Relaxed surfaces of Tl2CS3 (C2/c)

Miller indices refer to the conventional cell with roughly a = 11.4 Å, b = 6.2 Å, c = 9.1 Å, beta = 118.2°. A slab's termination, or an adsorbate's site, needn't be the most stable one. Unless it was free, the lattice is the bulk crystal's, which may come from another functional.

A (11-1) slab (6 C, 18 S and 12 Tl atoms), relaxed in r2SCAN+rVV10:
36
Lattice="6.4784 0 0 0.2988 8.7161 0 0 0 28.5109" pbc="T T F"
S 3.416 1.492 7.224
Tl 5.504 3.869 7.644
S 2.299 4.201 7.692
C 2.384 2.542 8.092
Tl 2.267 7.853 8.355
S 5.407 6.737 8.792
S 1.456 1.918 9.417
Tl 4.878 0.862 10.023
C 4.548 6.114 10.137
S 4.65 4.454 10.556
Tl 1.369 4.784 10.553
S 3.544 7.148 11.078
S 0.513 8.139 12.275
Tl 2.453 1.755 12.725
S 5.714 2.146 12.883
C 5.786 0.479 13.279
Tl 5.45 5.752 13.483
S 2.294 4.602 13.846
S 5.272 8.585 14.665
Tl 2.117 7.435 15.028
C 1.482 3.992 15.232
S 1.554 2.325 15.628
Tl 4.815 2.716 15.786
S 0.575 5.048 16.236
S 4.023 6.039 17.433
S 2.618 0.017 17.955
Tl 6.198 8.403 17.958
C 3.019 7.073 18.374
Tl 2.39 3.608 18.488
S 5.812 2.553 19.094
S 2.16 6.45 19.719
Tl 5.299 5.334 20.156
C 4.884 1.929 20.419
S 4.969 0.27 20.819
Tl 1.763 0.602 20.867
S 3.852 2.979 21.287

A (110) slab (6 C, 18 S and 12 Tl atoms), relaxed in r2SCAN+rVV10:
36
Lattice="6.4784 0 0 3.7833 8.2943 0 0 0 30.1073" pbc="T T F"
Tl 5.346 0.914 7.294
S 9.339 6.364 8.093
S 5.886 3.811 8.628
Tl 2.648 3.463 8.942
C 8.279 6.732 9.388
S 7.324 8.156 9.399
S 6.846 1.314 9.888
C 5.916 2.762 9.976
Tl 5.032 6.147 10.47
S 8.218 5.684 10.75
S 5.039 3.142 11.404
Tl 5.192 0.197 12.255
Tl 1.908 2.478 12.531
S 5.835 7.819 13.325
S 2.724 5.261 13.994
Tl 5.937 4.884 14.171
C 4.987 8.195 14.772
S 6.769 1.349 14.897
S 3.684 2.748 15.211
C 2.772 4.196 15.335
Tl 8.3 7.507 15.936
S 5.035 7.13 16.113
S 8.402 4.572 16.782
Tl 2.068 1.619 17.576
Tl 5.262 3.899 17.852
S 5.414 0.955 18.703
S 6.019 6.707 19.357
Tl 9.205 6.244 19.637
C 4.537 1.335 20.131
S 3.608 2.783 20.22
S 6.913 4.235 20.708
C 5.958 5.659 20.719
Tl 1.327 0.634 21.165
S 4.568 0.286 21.479
S 4.898 6.027 22.014
Tl 5.108 3.183 22.813

A (100) slab (8 C, 24 S and 16 Tl atoms), relaxed in r2SCAN+rVV10:
48
Lattice="6.2282 0 0 0 9.1164 0 0 0 32.6433" pbc="T T F"
Tl 5.201 4.126 7.343
Tl 1.027 8.685 7.343
S 3.582 1.33 7.573
S 2.646 5.888 7.573
C 2.811 2.236 8.788
C 3.417 6.794 8.788
S 1.11 2.144 9.049
S 5.118 6.702 9.049
S 3.749 3.233 9.837
S 2.479 7.791 9.837
Tl 5.037 0.27 10.484
Tl 1.191 4.828 10.484
Tl 2.007 1.556 12.188
Tl 4.221 6.114 12.188
S 5.637 3.212 12.688
S 0.591 7.77 12.688
C 0.284 4.166 13.812
S 2.004 4.179 13.781
S 4.224 8.738 13.781
C 5.944 8.724 13.812
S 0.571 0.553 14.955
S 5.657 5.111 14.955
Tl 4.199 2.195 15.419
Tl 2.029 6.753 15.419
Tl 1.085 3.414 17.225
Tl 5.143 7.972 17.225
S 2.543 0.498 17.688
S 3.685 5.056 17.688
C 3.399 1.443 18.831
C 2.83 6.002 18.831
S 5.118 1.43 18.862
S 1.11 5.988 18.862
S 2.523 2.397 19.955
S 3.705 6.956 19.955
Tl 5.121 4.053 20.455
Tl 1.107 8.611 20.455
Tl 4.305 0.781 22.159
Tl 1.923 5.339 22.159
S 0.635 2.376 22.806
S 5.593 6.935 22.806
S 4.224 3.465 23.594
S 2.004 8.024 23.594
C 5.925 3.373 23.856
C 0.303 7.932 23.856
S 0.468 4.279 25.07
S 5.761 8.837 25.07
Tl 2.087 1.483 25.3
Tl 4.142 6.041 25.3

A (10-1) slab (8 C, 24 S and 16 Tl atoms), relaxed in r2SCAN+rVV10:
48
Lattice="6.2282 0 0 0 10.6844 0 0 0 30.943" pbc="T T F"
Tl 5.258 1.532 7.392
Tl 4.085 6.874 7.392
S 2.71 0.545 8.657
S 0.404 5.887 8.657
S 4.141 4.265 8.837
S 5.202 9.607 8.837
C 5.849 4.41 9.001
C 3.493 9.752 9.001
S 0.536 3.045 9.505
S 2.578 8.387 9.505
Tl 4.183 2.115 11.026
Tl 5.16 7.457 11.026
Tl 2.048 5.294 11.363
Tl 1.066 10.636 11.363
S 5.677 4.343 12.803
S 3.665 9.685 12.803
C 0.305 2.952 13.33
C 2.809 8.294 13.33
S 2.024 2.958 13.368
S 1.09 8.3 13.368
S 5.657 1.567 13.829
S 3.685 6.91 13.829
Tl 1.99 0.508 15.176
Tl 1.124 5.85 15.176
Tl 4.239 3.796 15.767
Tl 5.104 9.138 15.767
S 0.571 2.736 17.114
S 2.543 8.078 17.114
S 4.204 1.345 17.575
C 5.923 1.351 17.613
C 3.419 6.693 17.613
S 5.138 6.687 17.575
S 2.563 5.303 18.14
S 0.551 10.645 18.14
Tl 5.162 4.351 19.58
Tl 4.18 9.694 19.58
Tl 2.046 2.189 19.917
Tl 1.069 7.531 19.917
S 5.692 1.258 21.438
S 3.651 6.6 21.438
C 2.735 5.236 21.942
C 0.379 10.578 21.942
S 2.088 0.039 22.106
S 1.026 5.381 22.106
S 3.518 3.759 22.286
S 5.824 9.101 22.286
Tl 0.97 2.771 23.55
Tl 2.144 8.113 23.55

A (31-2) slab (10 C, 30 S and 20 Tl atoms), relaxed in r2SCAN+rVV10:
60
Lattice="8.7212 0 0 6.2753 10.6568 0 0 0 30.2953" pbc="T T F"
Tl 12.13 5.857 7.438
S 6.224 6.468 8.299
S 4.142 3.159 8.621
S 1.556 1.704 8.845
Tl 8.974 7.428 9.005
C 5.634 7.951 8.957
C 2.492 3.106 9.085
Tl 7.788 3.344 9.116
S 12.679 8.074 9.302
S 6.678 9.234 9.365
Tl 4.218 0.144 9.823
S 10.503 4.502 9.825
S 6.859 0.951 10.937
Tl 4.631 5.241 10.903
C 6.134 2.265 11.776
S 10.486 8.17 11.773
S 7.855 6.85 11.859
Tl 9.676 1.71 11.963
S 4.47 2.247 12.179
S 7.093 3.638 12.154
Tl 5.372 8.725 12.205
C 8.846 8.187 12.272
S 8.198 9.482 13.192
Tl 10.301 5.246 13.27
Tl 11.082 10.285 13.877
S 4.413 5.977 14.256
S 8.236 1.228 14.81
S 2.198 2.478 14.892
C 12.473 7.356 15.046
Tl 7.209 6.86 15.114
C 9.242 2.543 15.249
Tl 5.785 3.039 15.182
S 10.796 7.421 15.403
S 13.479 8.671 15.485
S 8.581 3.922 16.039
Tl 8.188 10.271 16.419
Tl 11.415 4.653 17.026
S 4.796 0.417 17.104
C 4.149 1.712 18.023
Tl 7.623 1.174 18.091
S 5.902 6.261 18.141
S 8.524 7.652 18.116
Tl 12.039 8.189 18.333
S 5.14 3.05 18.436
S 2.509 1.729 18.523
C 6.86 7.634 18.519
Tl 8.363 4.658 19.392
S 6.135 8.948 19.359
S 11.213 5.397 20.47
Tl 8.776 9.755 20.472
S 6.316 0.665 20.93
S 9.037 1.825 20.993
Tl 5.206 6.555 21.18
C 10.503 6.793 21.21
C 7.361 1.948 21.338
Tl 4.02 2.471 21.29
S 11.438 8.195 21.45
S 8.853 6.74 21.674
S 6.77 3.431 21.996
Tl 9.586 4.042 22.858

A (31-1) slab (10 C, 30 S and 20 Tl atoms), relaxed in r2SCAN+rVV10:
60
Lattice="8.7212 0 0 -4.4953 10.0843 0 0 0 30.6224" pbc="T T F"
S 3.841 0.503 7.177
C 2.785 1.338 8.216
S 1.144 0.852 8.329
Tl 3.693 5.825 8.388
Tl 6.16 1.466 8.743
Tl -1.889 8.162 8.651
S 0.852 6.762 8.853
S 3.348 2.614 9.248
S 3.089 8.694 9.346
C 1.454 8.232 9.497
Tl 0.496 3.474 9.562
S 6.167 5.262 10.42
S 0.38 9.258 10.38
S 3.431 5.742 11.434
C 5.093 6.171 11.397
Tl 1.769 0.586 11.512
S 7.618 1.744 11.846
Tl -0.203 6.459 11.96
Tl 4.792 2.846 12.224
S -3.065 7.477 12.358
S 1.171 3.512 12.579
Tl 2.811 8.563 12.597
C -0.479 3.075 12.741
S -0.353 10.083 13.654
S -1.492 3.985 13.775
C 3.114 0.934 14.66
Tl 3.988 5.53 14.709
S 1.458 0.517 14.778
S 1.148 6.587 15.085
Tl 6.566 1.167 15.213
Tl -1.674 7.693 15.409
S 3.743 2.272 15.537
S 3.434 8.342 15.845
Tl 0.903 3.33 15.913
C 1.777 7.925 15.963
S 6.384 4.875 16.847
S 0.749 8.86 16.968
C 5.371 5.785 17.881
Tl 2.081 0.296 18.026
S 3.72 5.348 18.044
S 7.956 1.382 18.264
Tl 0.099 6.013 18.399
Tl 5.095 2.401 18.662
S -2.726 7.116 18.777
Tl 3.123 8.274 19.111
C -0.202 2.688 19.225
S 1.461 3.117 19.188
S -1.275 3.598 20.202
S 0.016 9.686 20.242
C 3.438 0.627 21.126
Tl 4.396 5.386 21.06
S 1.803 0.165 21.276
S 1.543 6.246 21.374
S 4.04 2.098 21.769
Tl -1.268 7.394 21.879
Tl 6.781 0.698 21.971
Tl 1.199 3.035 22.235
S 3.747 8.008 22.293
C 2.107 7.522 22.406
S 1.051 8.356 23.445

A (20-1) slab (6 C, 18 S and 12 Tl atoms), relaxed in r2SCAN+rVV10:
36
Lattice="6.2282 0 0 -3.1141 8.1463 0 0 0 29.0416" pbc="T T F"
Tl 5.212 1.1 7.251
S -0.54 4.923 7.319
C 0.328 6.374 7.537
S 2.055 6.372 7.597
S -0.502 7.857 7.78
Tl 2.017 3.409 7.853
S 0.524 1.31 9.885
Tl -1.937 5.862 9.965
C -0.296 2.765 10.294
S 4.22 2.814 10.36
S 0.634 4.162 10.636
Tl 1.065 7.873 10.658
Tl 2.032 2.182 12.827
S 2.526 5.874 12.809
C 3.4 7.31 13.125
S -1.108 7.296 13.167
S 5.659 0.623 13.409
Tl -1.119 4.266 13.402
S 3.683 2.236 15.633
Tl 1.119 6.739 15.639
S 1.108 3.709 15.874
C 2.828 3.694 15.917
Tl 1.082 0.676 16.215
S 3.703 5.131 16.233
Tl -1.065 3.131 18.383
S -0.634 6.843 18.406
S 5.122 0.045 18.681
C 3.41 0.093 18.748
Tl 1.937 5.143 19.077
S 2.591 1.549 19.156
Tl -2.017 7.596 21.189
S 0.502 3.148 21.261
S 4.173 4.633 21.445
C -0.328 4.631 21.504
S 0.54 6.082 21.723
Tl 4.131 1.758 21.79

A (11-2) slab (8 C, 24 S and 16 Tl atoms), relaxed in r2SCAN+rVV10:
48
Lattice="6.4784 0 0 -3.1858 11.9498 0 0 0 27.7846" pbc="T T F"
Tl -0.611 3.601 7.105
S 0.886 6.171 7.24
S 2.554 2.188 7.318
Tl 1.43 11.833 7.944
S -1.55 11.402 8.034
C 1.525 1.145 8.213
C -0.209 6.728 8.428
Tl 2.951 8.275 8.583
S -0.308 8.388 8.811
S 0.362 1.801 9.312
S -1.203 5.585 9.272
Tl 2.2 4.331 9.473
S 2.409 10.32 10.814
S 3.88 2.03 10.942
Tl -0.892 11.293 11.157
S 2.03 7.42 11.416
Tl -1.213 7.514 11.633
C 1.791 9.07 11.82
C 3.003 2.616 12.292
Tl -0.253 3.872 12.271
S 3.014 4.296 12.632
Tl 5.482 0.27 13.206
S 0.898 9.462 13.231
S 2.118 1.535 13.297
S -0.24 6.005 14.488
Tl 2.874 7.27 14.579
S -2.206 10.028 14.554
S 5.342 3.244 15.153
Tl 2.131 3.668 15.513
C -1.125 4.924 15.493
C 3.379 10.42 15.965
Tl 3.091 0.025 16.151
S 6.326 0.12 16.368
Tl -0.416 8.197 16.627
S 4.476 5.509 16.843
S 2.762 9.17 16.971
Tl -0.322 3.209 18.312
S 3.081 1.955 18.513
S 1.516 5.739 18.473
S -1 11.102 18.973
Tl 2.219 11.214 19.202
C 2.087 0.812 19.357
C 0.353 6.395 19.572
Tl 3.74 7.657 19.841
S 0.242 8.087 19.75
S 0.992 1.369 20.545
S -0.676 5.352 20.467
Tl 2.489 3.939 20.68

A (001) slab (4 C, 12 S and 8 Tl atoms), relaxed in r2SCAN+rVV10:
24
Lattice="6.4784 0 0 -3.4846 5.4614 0 0 0 29.1968" pbc="T T F"
Tl -0.162 4.792 6.988
S 3.66 2.201 7.295
S 1.246 0.827 8.373
C 2.413 2.099 8.47
Tl -0.979 3.048 9.689
S 2.318 3.219 9.756
S 4.6 0.62 11.151
Tl 1.383 0.701 11.418
C 4.506 1.532 12.604
S -1.161 3.042 12.742
Tl 2.02 3.838 13.447
S 3.577 0.926 13.909
S 0.505 0.388 15.287
Tl -1.422 2.937 15.749
S 1.759 3.733 16.455
C 2.57 5.243 16.593
Tl 2.699 0.613 17.779
S 5.961 0.693 18.046
S -1.721 3.556 19.441
Tl 1.576 3.727 19.508
C -1.815 4.676 20.727
S 2.836 0.486 20.823
S 3.416 4.574 21.902
Tl 0.76 1.983 22.208

A (11-3) slab (10 C, 30 S and 20 Tl atoms), relaxed in r2SCAN+rVV10 with the first 16 atoms held:
60
Lattice="6.4784 0 0 -6.6704 16.4098 0 0 0 29.0715" pbc="T T F"
C 4.471 4.19 12.409
S -2.981 9.342 12.546
S 3.579 4.427 13.853
C -3.874 9.579 13.99
S 2.304 0.743 14.344
Tl -1.345 7.09 14.281
Tl -0.705 10.825 14.396
S -5.135 14.274 14.382
S 1.778 8.263 14.728
S -3.932 11.142 14.689
Tl -1.883 14.591 14.675
Tl 5.427 1.916 14.791
C -5.193 15.837 15.082
S 0.503 4.579 15.218
S -6.085 16.074 16.526
C -0.389 4.816 16.662
S 3.65 1.89 7.735
Tl -3.704 15.624 8.514
C 2.424 2.476 8.77
Tl -0.887 3.87 8.97
S 1.039 7.368 9.068
S 1.953 10.203 9.056
S 1.207 1.385 9.348
S 2.374 4.111 9.257
Tl -1.347 11.439 9.414
Tl -2.037 7.528 9.484
C 1.009 8.944 9.713
S 0.088 14.039 9.867
S -0.043 9.257 11.072
C -0.881 14.34 11.249
Tl 1.644 11.809 11.594
S 4.564 2.651 11.685
S -1.16 5.52 11.697
Tl -4.181 15.621 11.832
Tl 1.302 2.938 11.913
S -1.793 13.041 11.933
S -0.941 15.888 11.961
Tl 1.9 6.637 12.112
Tl 2.183 2.369 16.96
S -1.647 9.528 17.111
S -0.795 12.375 17.138
Tl 2.78 6.068 17.159
Tl 1.593 9.794 17.24
S -1.236 3.486 17.375
S -0.482 6.355 17.386
Tl -4.233 13.607 17.478
C -1.707 11.076 17.822
S -2.545 16.159 18
S -2.677 11.376 19.205
C 3.074 0.062 19.359
Tl -0.359 1.478 19.587
S 2.876 7.621 19.723
Tl -1.241 13.977 19.658
S 1.708 4.895 19.814
S 3.043 1.638 20.003
S -4.541 15.212 20.015
Tl -1.51 5.136 20.101
C 1.658 6.53 20.302
Tl 1.115 9.792 20.557
S 0.432 7.116 21.336

A (010) slab (8 C, 24 S and 16 Tl atoms), relaxed in r2SCAN+rVV10:
48
Lattice="9.1164 0 0 -5.3771 10.0087 0 0 0 28.0221" pbc="T T F"
S 3.104 1.233 7.19
S -3.922 8.775 7.19
C 2.279 0 8.023
S 4.149 5.004 8.667
Tl 1.516 3.412 8.762
Tl -2.335 6.597 8.762
Tl 4.764 1.71 9.554
Tl 3.533 8.299 9.554
S 2.279 0 9.77
S -1.358 3.867 10.321
S 0.539 6.142 10.321
C 4.149 5.004 10.374
S 3.293 3.795 11.25
C -0.409 5.004 11.185
S 5.004 6.214 11.25
S 6.837 0 11.958
Tl 0.37 1.62 12.025
Tl -1.189 8.388 12.025
Tl 6.113 3.369 12.846
Tl 2.184 6.64 12.846
S -0.409 5.004 12.908
S 3.216 1.141 13.473
S -4.035 8.868 13.473
C 6.837 0 13.673
C 2.279 0 14.349
S 7.775 1.141 14.55
S 0.523 8.868 14.55
S 4.149 5.004 15.114
Tl 1.555 3.369 15.176
Tl -2.374 6.64 15.176
Tl 4.929 1.62 15.997
Tl 3.369 8.388 15.997
S 2.279 0 16.065
S -1.265 3.795 16.772
C 4.149 5.004 16.837
S 0.446 6.214 16.772
C -0.409 5.004 17.648
S 3.2 3.867 17.701
S 5.098 6.142 17.701
S 6.837 0 18.252
Tl 0.206 1.71 18.468
Tl -1.025 8.299 18.468
Tl 6.074 3.412 19.26
Tl 2.224 6.597 19.26
S -0.409 5.004 19.355
C 6.837 0 19.999
S 7.662 1.233 20.832
S 0.636 8.775 20.832

A (311) slab (12 C, 36 S and 24 Tl atoms), relaxed in r2SCAN+rVV10:
72
Lattice="11.0408 0 0 -7.9907 10.4999 0 0 0 29.9194" pbc="T T F"
S 0.699 9.706 7.306
S -1.548 7.746 7.513
Tl 0.941 1.334 7.895
S 4.115 0.909 7.964
C -0.646 9.045 8.12
Tl 7.041 1.878 8.239
Tl -3.759 8.452 9.319
C 3.83 1.339 9.587
S 0.979 3.796 9.596
S -1.037 9.705 9.701
S -1.198 1.804 10.026
Tl 1.944 9.235 9.974
S -3.436 5.276 10.324
Tl 4.412 5.717 10.275
S 2.494 0.65 10.428
S 4.884 2.407 10.435
Tl -0.629 6.492 10.398
C -0.248 3.139 10.582
C -3.732 5.847 11.912
Tl 7.718 2.448 12.123
S -0.541 3.785 12.139
S 4.531 8.334 12.075
S 2.264 6.414 12.342
Tl 2.633 3.053 12.391
S -2.747 7.066 12.605
Tl -3.148 10.411 12.622
S 6.011 5.166 12.816
S 0.051 9.801 12.872
C 3.246 7.669 12.988
Tl -0.104 0.576 13.051
Tl 0.101 6.946 14.393
S 4.964 2.417 14.53
C -0.221 10.371 14.466
S 2.94 8.264 14.571
Tl -4.88 7.614 14.729
S 2.713 0.481 14.799
S 8.753 1.124 15.12
Tl -2.685 4.491 15.19
S 0.536 3.841 15.349
S -1.488 9.688 15.389
C 3.697 1.734 15.453
Tl 3.375 5.159 15.526
Tl 0.53 1.029 16.868
C 0.23 4.436 16.931
S 3.425 2.304 17.048
S -2.535 6.939 17.103
Tl 6.624 1.694 17.297
S 6.223 5.039 17.315
Tl 0.843 9.052 17.529
S 1.211 5.691 17.578
S -1.055 3.771 17.845
S 4.016 8.32 17.78
Tl -4.242 9.657 17.796
C -3.833 6.258 18.008
C 3.724 8.966 19.337
S 8.973 0.955 19.491
Tl 4.105 5.613 19.522
S -1.408 9.698 19.484
Tl -0.936 6.388 19.644
S -4.129 6.829 19.595
Tl 1.532 2.87 19.945
S -6.367 10.301 19.893
S 4.513 2.4 20.218
C 7.637 0.266 20.332
S 2.497 8.309 20.323
Tl 7.234 3.653 20.6
Tl -3.566 10.227 21.681
C 4.122 3.06 21.799
Tl 10.525 0.271 22.025
S 7.352 0.696 21.955
S 5.024 4.359 22.406
S 2.777 2.399 22.614
